Relaxed structures from a DFT study of an O vacancy near the interface of amorphous Al2O3 on amorphous InGa3Zn2O8

They can include metastable forms and reference structures, such as a clean host or a free molecule. Learned potentials proposed many of the starting structures, and made any amorphous part.

A reaction's end (Al52Ga30H2In10O157Zn20, charge +2), relaxed in r2SCAN:
271
Lattice="11 0 0 0 11 0 0 0 25.3497" pbc="T T T"
Ga 8.367 3.84 0.241
O 7.882 9.359 0.221
O 0.314 9.89 0.318
In 2.542 3.953 0.479
Zn 7.527 0.283 0.701
Zn 3.749 0.706 0.797
Ga 5.59 5.233 1.005
O 5.92 7.117 0.955
Ga 9.575 9.05 0.964
Ga 3.207 7.326 1.078
O 5.746 3.164 1.238
O 8.872 5.405 1.209
O 3.712 5.542 1.173
In 10.87 6.1 1.192
O 1.381 7.588 1.176
H 3.084 10.246 1.381
O 9.054 2.774 1.609
O 2.96 2.248 1.661
Zn 10.992 2.84 1.725
O 0.3 0.929 1.776
Zn 1.5 10.286 1.985
O 6.179 0.315 2.138
O 8.938 10.54 2.134
O 0.849 4.455 2.318
O 9.831 7.737 2.331
O 4.032 8.195 2.54
Ga 6.035 2.066 2.647
O 5.918 5.444 2.884
Zn 8.266 6.383 2.852
Ga 5.574 7.271 3.177
Ga 10.163 0.347 3.255
Zn 8.728 3.593 3.301
O 7.247 7.967 3.312
Ga 2.858 1.985 3.467
In 7.255 9.999 3.462
O 0.347 9.84 3.578
O 2.712 0.15 3.695
Ga 3.855 9.67 3.656
O 7.286 2.37 3.95
O 4.642 2.452 3.919
Ga 10.77 8.045 3.893
Zn 4.747 4.549 4.041
O 1.066 6.754 3.986
Ga 1.32 4.833 4.075
O 9.985 1.89 4.289
O 8.711 5.163 4.33
O 5.442 9.926 4.488
O 1.774 2.886 4.566
O 3.089 5.186 4.834
O 8.699 10.679 4.89
O 5.037 7.263 5.064
Zn 1.574 10.326 5.098
O 2.999 8.974 5.199
Ga 8.293 1.498 5.28
Zn 2.508 7.106 5.302
Ga 5.487 2.368 5.641
O 10.034 7.982 5.557
O 5.903 4.183 5.687
O 0.529 4.678 5.796
Zn 10.699 2.911 5.879
Ga 4.911 8.892 6.071
O 6.689 1.123 6.236
In 7.813 4.944 6.249
Zn 4.852 5.901 6.379
Zn 10.712 6.321 6.506
O 8.784 2.82 6.559
In 2.446 3.848 6.569
In 9.02 9.447 6.644
O 3.999 2.382 6.747
O 0.541 10.344 6.654
O 6.929 9.066 7.032
O 1.497 7.121 7.113
O 4.601 10.492 7.057
O 0.953 2.468 7.442
O 9.229 5.705 7.486
O 6.328 6.024 7.619
Ga 6.39 10.781 7.618
O 3.665 5.13 7.734
Ga 0.875 8.751 7.658
Zn 1.49 0.594 7.759
O 4.258 8.05 7.821
O 8.601 0.06 8.132
O 10.139 8.68 8.328
Ga 4.404 1.897 8.473
In 8.003 2.23 8.52
Zn 2.937 6.73 8.727
Ga 3.856 9.798 8.668
O 6.101 1.248 8.794
In 6.185 7.785 8.824
O 3.109 0.708 8.905
Ga 5.422 4.825 8.914
O 2.016 9.471 8.856
O 7.117 4.035 9.055
Ga 0.354 2.74 9.212
Zn 8.777 5.141 9.269
O 9.636 3.216 9.541
O 5.608 9.777 9.523
O 0.196 0.844 9.629
O 4.456 3.312 9.638
O 1.6 3.961 9.805
Ga 9.521 10.948 9.811
Ga 9.561 7.889 9.877
O 4.875 6.297 9.966
O 7.827 7.316 9.951
Zn 1.851 0.012 10.347
O 10.087 6.216 10.365
O 2.067 6.942 10.537
Zn 6.289 0.291 10.627
O 8.198 1.048 10.577
Ga 3.061 3.346 10.822
O 9.836 9.467 10.922
In 0.759 5.39 11.2
O 3.028 9.801 11.242
O 2.406 1.737 11.462
In 9.16 2.628 11.696
Zn 7.892 6.34 11.74
Ga 4.487 6.345 11.781
Ga 2.214 8.289 11.833
O 3.527 4.678 12.032
O 5.281 1.063 12.072
O 0.013 3.535 12.07
O 8.206 4.484 12.13
O 6.116 6.934 12.389
Zn 3.644 0.177 12.492
O 10.275 1.049 12.783
Ga 1.046 1.562 12.763
Ga 9.884 9.136 12.812
O 3.502 7.476 12.927
O 8.527 7.877 12.933
O 0.653 8.346 12.944
O 0.683 5.663 13.289
Ga 6.177 1.897 13.41
O 1.946 0.048 13.451
Ga 6.77 8.27 13.531
O 8.027 2.134 13.614
O 5.985 3.71 13.658
Zn 4.094 4.133 13.767
Al 7.829 4.121 13.822
O 6.587 10.067 13.754
Al 0.171 4.083 13.856
O 1.385 2.792 14.029
Al 0.731 7.097 14.252
O 9.727 10.039 14.411
Ga 9.449 0.953 14.567
O 9.541 4.05 14.585
O 7.508 5.636 14.783
Al 3.764 7.529 14.772
O 4.215 5.731 14.987
O 5.532 1.389 15.118
O 5.78 7.643 15.069
O 3.398 9.327 15.06
Al 2.023 10.491 15.1
O 2.119 6.857 15.255
O 10.357 7.306 15.303
Al 6.495 10.868 15.296
O 3.318 3.457 15.514
Al 5.886 5.818 15.611
Al 8.802 6.513 15.71
Al 1.523 2.53 15.804
Al 2.557 5.175 15.844
O 8.089 0.389 15.904
O 10.565 1.926 15.868
O 0.855 4.322 15.85
Al 9.975 9.017 15.917
O 2.333 0.96 16.022
O 0.71 9.673 16.017
O 8.294 8.236 16.067
Al 4.826 2.726 16.164
Al 9.852 3.589 16.37
O 5.854 4.156 16.473
O 5.773 9.837 16.503
Al 6.62 8.242 16.718
Al 4.104 9.386 16.702
O 9.046 5.215 16.931
O 8.157 2.902 16.955
O 4.125 7.679 17.02
O 6.731 6.405 17.172
Al 7.371 4.456 17.358
Al 8.052 1.238 17.464
O 2.654 5.341 17.594
O 4.386 1.973 17.659
Al 1.208 9.645 17.746
O 2.973 10.216 17.653
O 1.634 2.591 17.751
Al 2.767 1.045 17.894
Al 2.954 7.011 18.149
O 10.273 9.143 18.104
O 10.418 3.501 18.184
O 1.489 7.99 18.242
O 6.621 0.662 18.336
Al 1.281 4.369 18.32
O 6.941 8.586 18.443
O 9.444 0.837 18.486
Al 0.013 1.825 18.511
O 0.993 0.232 18.57
O 0.215 5.763 18.608
Al 9.552 5.093 18.943
Al 7.337 6.882 18.916
Al 10.842 7.475 18.956
O 7.587 4.818 19.085
O 9.083 6.901 19.089
Al 5.214 1.609 19.206
Al 6.47 10.108 19.346
Al 9.525 10.26 19.339
O 3.475 0.975 19.673
O 4.845 9.375 19.702
O 3.541 6.843 19.794
O 6.01 2.977 20.136
O 1.989 4.272 20.052
O 6.067 6.505 20.113
O 0.567 1.911 20.233
O 8.027 10.076 20.242
Al 1.076 0.165 20.456
Al 6.249 4.76 20.521
O 5.791 0.519 20.635
O 2.217 9.772 20.639
O 9.86 4.721 20.672
O 0.269 7.539 20.691
Al 4.987 7.859 20.686
Al 3.893 10.522 20.662
Al 3.016 5.532 20.826
O 10.529 10.339 20.763
Al 1.382 3.069 21.205
O 4.46 4.696 21.449
Al 6.622 1.893 21.474
Al 0.104 5.859 21.52
Al 1.819 8.159 21.554
O 6.281 8.596 21.755
O 1.854 6.247 21.943
Al 7.672 9.568 21.904
O 8.306 2.354 21.986
O 3.666 8.145 21.961
O 7.256 4.9 22.057
O 2.777 2.502 22.235
Al 8.963 4.246 22.162
O 1.078 0.431 22.287
O 0.472 3.951 22.386
O 4.005 10.924 22.503
Al 10.697 10.156 22.563
Al 4.21 3.46 22.686
O 9.179 9.049 22.699
O 9.845 6.024 22.769
O 7.182 0.075 22.902
Al 2.591 0.886 22.928
O 5.688 2.502 22.864
O 0.902 8.847 23.081
Al 8.48 1.352 23.461
Al 6.624 5.75 23.489
Al 9.29 7.469 23.528
Al 5.474 10.756 23.544
Al 4.269 7.92 23.573
O 5.057 6.398 23.692
O 9.985 0.452 23.888
O 9.335 3.729 23.964
O 7.645 7.092 24.039
Al 0.106 3.862 24.061
O 5.428 9.136 24.284
O 4.068 3.485 24.454
O 2.175 0.423 24.649
H 2.364 10.467 24.625
O 2.926 8.162 24.734
Al 5.759 2.629 24.775
O 6.684 4.515 24.84
Al 1.045 8.346 24.836
O 5.14 0.877 24.884
O 7.567 1.905 24.896
O 0.942 5.078 25.004
O 10.281 7.702 24.989
O 0.619 2.48 25.051
Al 6.68 8.151 25.116
Al 0.285 0.712 25.212

A reaction's end (Al52Ga30H2In10O157Zn20, charge +2), relaxed in r2SCAN:
271
Lattice="11 0 0 0 11 0 0 0 25.3497" pbc="T T T"
Ga 8.383 3.82 0.238
O 7.844 9.322 0.221
O 0.316 9.843 0.329
In 2.51 3.922 0.377
Zn 3.65 0.963 0.519
Zn 7.497 0.265 0.657
O 5.703 7.072 0.76
Ga 9.555 9.058 0.908
Ga 5.59 5.162 0.994
Ga 3.428 7.214 0.959
O 5.799 3.161 1.221
O 3.712 5.398 1.187
O 8.858 5.418 1.178
In 10.879 6.122 1.184
O 1.504 7.6 1.173
O 2.979 2.318 1.681
O 9.046 2.79 1.651
Zn 10.991 2.84 1.744
O 0.427 0.94 1.844
H 2.949 10.067 1.913
Zn 1.347 9.389 1.953
O 8.963 10.53 2.11
O 6.245 0.363 2.151
O 9.845 7.747 2.298
O 0.762 4.507 2.355
O 4.008 7.974 2.579
Ga 6.087 2.099 2.651
Zn 8.229 6.368 2.798
O 5.964 5.48 2.863
H 1.852 0.408 3.072
Ga 10.216 0.364 3.171
O 7.223 7.993 3.169
Zn 8.743 3.647 3.316
Ga 5.568 7.271 3.287
Ga 3.73 9.638 3.396
In 7.231 10.019 3.446
Ga 2.908 2.236 3.484
O 0.32 9.779 3.606
O 2.51 0.415 3.81
O 4.684 2.544 3.915
O 7.294 2.447 3.985
O 0.974 6.815 4.007
Ga 10.6 8.024 3.963
Zn 4.743 4.653 4.051
Ga 1.265 4.918 4.093
O 10.009 1.841 4.319
O 8.712 5.225 4.335
O 5.291 9.934 4.303
O 1.776 3.043 4.583
O 3.077 5.303 4.835
O 8.629 10.666 4.899
O 2.944 9.022 5.033
O 5.106 7.318 5.128
Zn 1.488 10.287 5.149
Ga 8.298 1.499 5.262
Zn 2.421 7.167 5.306
Ga 5.51 2.457 5.645
O 9.882 7.971 5.609
O 5.89 4.275 5.687
O 0.488 4.735 5.831
Zn 10.668 2.955 5.894
Ga 4.789 8.987 5.954
O 6.656 1.142 6.195
In 7.801 4.991 6.254
Zn 4.806 5.973 6.434
O 8.753 2.843 6.545
In 2.414 3.916 6.584
Zn 10.666 6.358 6.568
O 4.002 2.466 6.732
In 8.986 9.518 6.687
O 0.458 10.348 6.692
O 6.898 9.141 7.03
O 4.518 10.536 6.977
O 1.45 7.183 7.103
O 0.934 2.502 7.446
O 9.198 5.702 7.531
Ga 6.3 10.828 7.568
O 6.304 6.056 7.654
Ga 0.815 8.772 7.726
Zn 1.418 0.616 7.79
O 3.62 5.181 7.757
O 4.192 8.098 7.782
O 8.65 0.126 8.15
O 10.084 8.673 8.357
Ga 4.373 1.962 8.46
In 8 2.248 8.52
Ga 3.809 9.838 8.624
O 6.073 1.288 8.752
Zn 2.931 6.768 8.772
In 6.15 7.85 8.785
O 3.095 0.747 8.874
O 1.975 9.537 8.863
Ga 5.416 4.867 8.95
O 7.094 4.046 9.077
Ga 0.344 2.776 9.225
Zn 8.742 5.142 9.309
O 9.623 3.237 9.55
O 5.554 9.838 9.464
O 0.202 0.881 9.648
O 4.433 3.354 9.645
O 1.583 4.002 9.814
Ga 9.522 10.988 9.841
Ga 9.492 7.926 9.92
O 4.831 6.35 9.972
O 7.754 7.395 9.978
Zn 1.877 0.061 10.366
O 10.002 6.246 10.422
O 1.989 6.985 10.526
Zn 6.264 0.329 10.592
O 8.174 1.075 10.582
Ga 3.039 3.381 10.838
O 9.829 9.501 10.944
In 0.707 5.419 11.209
O 3.03 9.809 11.239
O 2.409 1.757 11.463
In 9.162 2.632 11.712
Zn 7.9 6.346 11.75
Ga 4.499 6.36 11.803
Ga 2.204 8.306 11.841
O 3.538 4.698 12.043
O 5.284 1.06 12.071
O 0.009 3.548 12.072
O 8.199 4.483 12.131
O 6.126 6.924 12.413
Zn 3.667 0.156 12.511
O 10.284 1.039 12.776
Ga 1.056 1.548 12.769
Ga 9.891 9.15 12.832
O 3.5 7.489 12.926
O 8.537 7.885 12.937
O 0.654 8.353 12.959
O 0.678 5.67 13.294
Ga 6.19 1.881 13.414
O 1.963 0.039 13.454
Ga 6.783 8.27 13.546
O 8.038 2.122 13.617
O 5.996 3.695 13.656
Zn 4.11 4.123 13.768
Al 7.835 4.117 13.826
O 6.59 10.066 13.76
Al 0.186 4.083 13.867
O 1.402 2.786 14.019
Al 0.736 7.1 14.265
O 9.741 10.04 14.433
Ga 9.457 0.948 14.574
O 9.548 4.034 14.58
O 7.521 5.632 14.782
Al 3.773 7.523 14.78
O 4.227 5.725 14.981
O 5.54 1.377 15.119
O 5.792 7.636 15.075
O 3.419 9.322 15.062
Al 2.044 10.483 15.107
O 2.13 6.848 15.257
O 10.368 7.302 15.321
Al 6.505 10.86 15.308
O 3.331 3.448 15.511
Al 5.898 5.81 15.611
Al 8.81 6.508 15.72
Al 1.538 2.519 15.799
O 0.865 4.313 15.825
Al 2.565 5.162 15.84
O 8.098 0.382 15.907
O 10.582 1.916 15.856
Al 9.991 9.012 15.946
O 2.355 0.955 16.019
O 0.733 9.661 16.018
O 8.302 8.231 16.07
Al 4.838 2.717 16.166
Al 9.864 3.573 16.366
O 5.869 4.146 16.465
O 5.789 9.821 16.512
Al 6.635 8.228 16.729
Al 4.122 9.371 16.709
O 8.169 2.886 16.95
O 9.062 5.197 16.925
O 4.131 7.661 17.011
O 6.75 6.389 17.17
Al 7.387 4.44 17.351
Al 8.064 1.224 17.47
O 2.665 5.315 17.589
O 2.988 10.207 17.646
O 4.409 1.964 17.662
O 1.65 2.577 17.748
Al 1.233 9.634 17.747
Al 2.79 1.035 17.898
Al 2.965 6.985 18.142
O 10.284 9.128 18.083
O 10.432 3.48 18.177
O 1.505 7.973 18.232
O 6.638 0.634 18.333
Al 1.304 4.342 18.339
O 9.463 0.823 18.482
Al 0.03 1.809 18.519
O 6.952 8.556 18.455
O 1.007 0.218 18.57
O 0.237 5.74 18.596
Al 9.573 5.069 18.935
Al 7.356 6.852 18.92
Al 10.86 7.45 18.939
O 7.611 4.797 19.076
O 9.104 6.879 19.077
Al 5.241 1.578 19.208
Al 9.551 10.245 19.333
Al 6.486 10.084 19.358
O 3.509 0.953 19.668
O 4.85 9.36 19.679
O 3.567 6.796 19.776
O 6.073 2.93 20.128
O 2 4.232 20.065
O 6.085 6.465 20.11
O 0.579 1.889 20.239
O 8.056 10.059 20.232
Al 1.088 0.145 20.465
Al 6.27 4.715 20.512
O 5.827 0.482 20.638
O 2.225 9.752 20.608
O 9.896 4.694 20.659
O 0.291 7.51 20.669
Al 5.011 7.836 20.651
Al 3.9 10.496 20.668
Al 3.048 5.487 20.818
O 10.543 10.313 20.763
Al 1.414 3.016 21.233
O 4.474 4.602 21.411
Al 6.686 1.844 21.468
Al 0.138 5.834 21.501
Al 1.838 8.139 21.515
O 6.313 8.585 21.71
O 1.887 6.224 21.922
O 3.682 8.155 21.899
Al 7.708 9.549 21.893
O 8.37 2.317 21.986
O 7.3 4.855 22.029
Al 9 4.203 22.142
O 1.092 0.388 22.287
O 2.786 2.414 22.256
O 0.494 3.917 22.398
O 4.027 10.905 22.501
Al 10.727 10.149 22.577
Al 4.228 3.363 22.653
O 9.203 9.03 22.713
O 5.739 2.459 22.848
O 9.885 6.003 22.755
O 7.229 0.056 22.896
Al 2.577 0.783 23.033
O 0.922 8.809 23.037
Al 6.66 5.713 23.446
Al 8.559 1.32 23.468
O 5.087 6.352 23.508
Al 9.325 7.439 23.519
Al 4.306 7.88 23.487
Al 5.5 10.736 23.513
O 10.057 0.433 23.927
O 9.343 3.74 23.962
O 7.673 7.055 24.035
Al 0.101 3.895 24.067
O 5.437 9.106 24.222
O 4.096 3.398 24.435
O 2.196 0.493 24.725
Al 5.837 2.614 24.738
O 2.968 7.99 24.657
O 6.695 4.487 24.807
Al 1.127 8.333 24.754
O 5.259 0.837 24.9
O 7.631 1.906 24.885
O 0.949 5.137 24.982
O 10.334 7.677 24.977
O 0.603 2.552 25.129
Al 6.66 8.115 25.063
Al 0.468 0.698 25.274

A reaction's end (Al52Ga30H2In10O157Zn20, charge +2), relaxed in r2SCAN:
271
Lattice="11 0 0 0 11 0 0 0 25.3497" pbc="T T T"
Ga 8.34 3.822 0.238
O 7.885 9.311 0.244
In 2.52 3.899 0.428
O 0.362 9.865 0.368
Zn 3.57 0.659 0.602
Zn 7.492 0.25 0.671
O 5.623 7.114 0.756
Ga 5.575 5.156 1.01
Ga 3.554 7.266 1.016
Ga 9.614 9.075 0.97
In 10.857 6.084 1.111
O 5.8 3.146 1.24
O 3.716 5.41 1.238
O 8.85 5.431 1.157
O 1.627 7.448 1.439
H 3.128 10.211 1.448
O 2.976 2.237 1.638
O 8.995 2.794 1.65
Zn 10.937 2.859 1.728
O 0.331 0.952 1.796
Zn 1.553 10.354 1.99
O 8.974 10.526 2.141
O 6.231 0.288 2.166
O 0.771 4.497 2.329
O 9.904 7.726 2.303
H 1.552 7.344 2.429
Ga 6.04 2.032 2.642
O 4.091 8.159 2.626
Zn 8.283 6.354 2.823
O 5.953 5.498 2.863
Ga 10.196 0.367 3.242
O 7.256 7.964 3.157
Zn 8.694 3.584 3.345
Ga 2.868 1.997 3.434
Ga 5.592 7.277 3.36
In 7.294 9.987 3.463
Ga 3.896 9.696 3.65
O 0.369 9.854 3.595
O 2.751 0.172 3.747
O 4.648 2.477 3.897
O 1.1 6.848 3.936
Ga 10.721 8.09 3.925
O 7.249 2.356 4.001
Zn 4.748 4.554 3.99
Ga 1.331 4.861 4.047
O 9.974 1.891 4.303
O 8.697 5.175 4.337
O 1.8 2.928 4.537
O 5.487 9.886 4.507
O 3.1 5.242 4.798
O 8.704 10.664 4.916
Zn 1.612 10.318 5.115
O 5.149 7.254 5.182
O 3.049 8.967 5.207
Ga 8.3 1.48 5.304
Zn 2.498 7.122 5.338
Ga 5.525 2.383 5.608
O 9.969 7.958 5.56
O 5.902 4.213 5.657
O 0.529 4.719 5.757
Zn 10.682 2.956 5.875
Ga 4.913 8.907 6.112
O 6.696 1.128 6.268
In 7.804 4.959 6.258
Zn 4.839 5.851 6.421
In 2.45 3.843 6.532
Zn 10.701 6.329 6.54
O 8.778 2.833 6.565
O 4.031 2.404 6.723
In 9.015 9.454 6.674
O 0.547 10.335 6.653
O 1.477 7.14 7.104
O 6.929 9.069 7.072
O 4.602 10.503 7.086
O 0.947 2.487 7.423
O 9.225 5.69 7.502
O 3.611 5.132 7.733
O 6.32 5.995 7.665
Ga 0.878 8.764 7.685
Ga 6.391 10.788 7.651
Zn 1.475 0.604 7.762
O 4.248 8.061 7.861
O 8.613 0.069 8.151
O 10.139 8.667 8.333
Ga 4.408 1.907 8.449
In 8.009 2.237 8.534
Ga 3.854 9.81 8.703
O 6.101 1.263 8.813
Zn 2.942 6.72 8.753
In 6.178 7.786 8.847
O 3.102 0.733 8.896
O 2.01 9.493 8.874
Ga 5.453 4.817 8.972
O 7.137 4.029 9.127
Ga 0.364 2.754 9.205
Zn 8.786 5.142 9.296
O 9.648 3.22 9.545
O 5.616 9.791 9.54
O 0.205 0.855 9.62
O 4.454 3.317 9.629
O 1.603 3.969 9.811
Ga 9.531 10.965 9.831
Ga 9.56 7.899 9.896
O 4.867 6.293 9.985
O 7.829 7.324 9.963
Zn 1.864 0.036 10.357
O 10.093 6.226 10.373
O 2.058 6.953 10.54
Zn 6.294 0.306 10.644
O 8.204 1.06 10.589
Ga 3.064 3.348 10.823
O 9.847 9.478 10.931
In 0.761 5.393 11.213
O 3.047 9.806 11.234
O 2.41 1.74 11.463
In 9.171 2.638 11.706
Ga 4.491 6.344 11.804
Zn 7.9 6.347 11.755
Ga 2.219 8.3 11.835
O 3.532 4.676 12.036
O 5.281 1.077 12.079
O 0.023 3.539 12.082
O 8.217 4.493 12.133
O 6.122 6.941 12.393
Zn 3.657 0.174 12.503
O 10.281 1.044 12.781
Ga 1.051 1.561 12.766
Ga 9.894 9.147 12.826
O 3.503 7.482 12.931
O 8.533 7.89 12.934
O 0.66 8.353 12.948
O 0.687 5.671 13.295
O 1.954 0.042 13.446
Ga 6.185 1.905 13.416
Ga 6.776 8.277 13.538
O 8.034 2.138 13.614
O 5.993 3.718 13.652
O 6.586 10.074 13.749
Zn 4.097 4.126 13.772
Al 7.837 4.127 13.824
Al 0.187 4.089 13.875
O 1.4 2.788 14.027
Al 0.736 7.105 14.26
O 9.735 10.043 14.426
Ga 9.454 0.954 14.572
O 9.546 4.048 14.585
O 7.515 5.643 14.778
Al 3.769 7.532 14.779
O 4.22 5.733 14.983
O 5.535 1.393 15.118
O 5.783 7.645 15.069
O 3.412 9.331 15.058
Al 2.036 10.492 15.098
O 2.125 6.862 15.26
O 10.363 7.31 15.312
Al 6.497 10.87 15.295
O 3.325 3.46 15.516
Al 5.892 5.82 15.607
Al 8.805 6.518 15.714
Al 1.535 2.532 15.803
O 0.862 4.327 15.824
Al 2.56 5.177 15.845
O 8.088 0.394 15.899
O 10.571 1.927 15.867
Al 9.985 9.019 15.941
O 2.347 0.962 16.016
O 0.728 9.669 16.01
O 8.295 8.239 16.064
Al 4.832 2.728 16.167
Al 9.848 3.586 16.368
O 5.859 4.159 16.465
O 5.781 9.835 16.501
Al 6.627 8.242 16.723
Al 4.114 9.383 16.703
O 9.047 5.212 16.926
O 8.155 2.9 16.952
O 4.125 7.676 17.017
O 6.734 6.404 17.169
Al 7.373 4.456 17.355
Al 8.046 1.236 17.462
O 2.654 5.335 17.596
O 2.984 10.217 17.648
O 4.396 1.977 17.66
O 1.64 2.595 17.74
Al 1.226 9.645 17.738
Al 2.777 1.046 17.892
Al 2.956 7.005 18.15
O 10.268 9.141 18.069
O 10.418 3.499 18.175
O 1.49 7.986 18.231
O 6.622 0.65 18.333
Al 1.288 4.36 18.338
O 6.939 8.58 18.448
O 0.997 0.234 18.546
O 9.444 0.831 18.472
Al 0.012 1.822 18.493
O 0.218 5.756 18.602
Al 9.552 5.091 18.936
Al 7.336 6.874 18.918
Al 10.842 7.469 18.936
O 7.59 4.818 19.079
O 9.085 6.902 19.072
Al 5.223 1.597 19.208
Al 9.522 10.252 19.319
Al 6.47 10.102 19.361
O 3.489 0.969 19.665
O 4.844 9.371 19.706
O 3.538 6.83 19.796
O 6.039 2.961 20.13
O 1.982 4.252 20.063
O 6.063 6.492 20.109
O 0.562 1.911 20.209
O 8.037 10.065 20.241
Al 1.075 0.167 20.434
Al 6.246 4.746 20.52
O 5.811 0.508 20.637
O 2.208 9.767 20.592
O 9.855 4.732 20.668
O 0.266 7.536 20.669
Al 4.994 7.853 20.686
O 10.529 10.329 20.735
Al 3.879 10.515 20.667
Al 3.021 5.507 20.823
Al 1.386 3.032 21.222
O 4.458 4.642 21.42
Al 6.644 1.879 21.468
Al 0.107 5.862 21.504
Al 1.821 8.16 21.502
O 6.301 8.582 21.741
O 1.856 6.245 21.924
O 3.652 8.175 21.936
Al 7.689 9.553 21.905
O 8.329 2.331 21.992
O 7.271 4.883 22.046
O 1.068 0.436 22.244
O 2.769 2.462 22.246
Al 8.97 4.218 22.151
O 0.446 3.922 22.381
Al 10.709 10.182 22.537
O 3.997 10.925 22.492
Al 4.208 3.407 22.668
O 9.198 9.045 22.716
O 9.879 6.033 22.78
O 7.197 0.049 22.914
O 5.702 2.467 22.859
Al 2.553 0.831 23.004
O 0.922 8.876 23.02
Al 8.499 1.32 23.465
Al 6.637 5.745 23.469
O 5.063 6.389 23.534
Al 4.247 7.899 23.536
Al 5.458 10.758 23.524
Al 9.327 7.468 23.551
O 10.02 0.444 23.895
O 9.308 3.773 23.965
Al 0.077 3.917 24.055
O 7.668 7.077 24.072
O 5.398 9.127 24.251
O 4.09 3.468 24.441
O 2.114 0.557 24.662
O 2.897 8.009 24.744
Al 1.121 8.477 24.74
Al 5.757 2.593 24.768
O 6.669 4.523 24.836
O 5.17 0.842 24.908
O 7.585 1.894 24.891
O 0.978 5.122 24.964
O 10.414 7.701 24.985
O 0.516 2.575 25.124
Al 6.646 8.149 25.084
Al 0.394 0.75 25.182
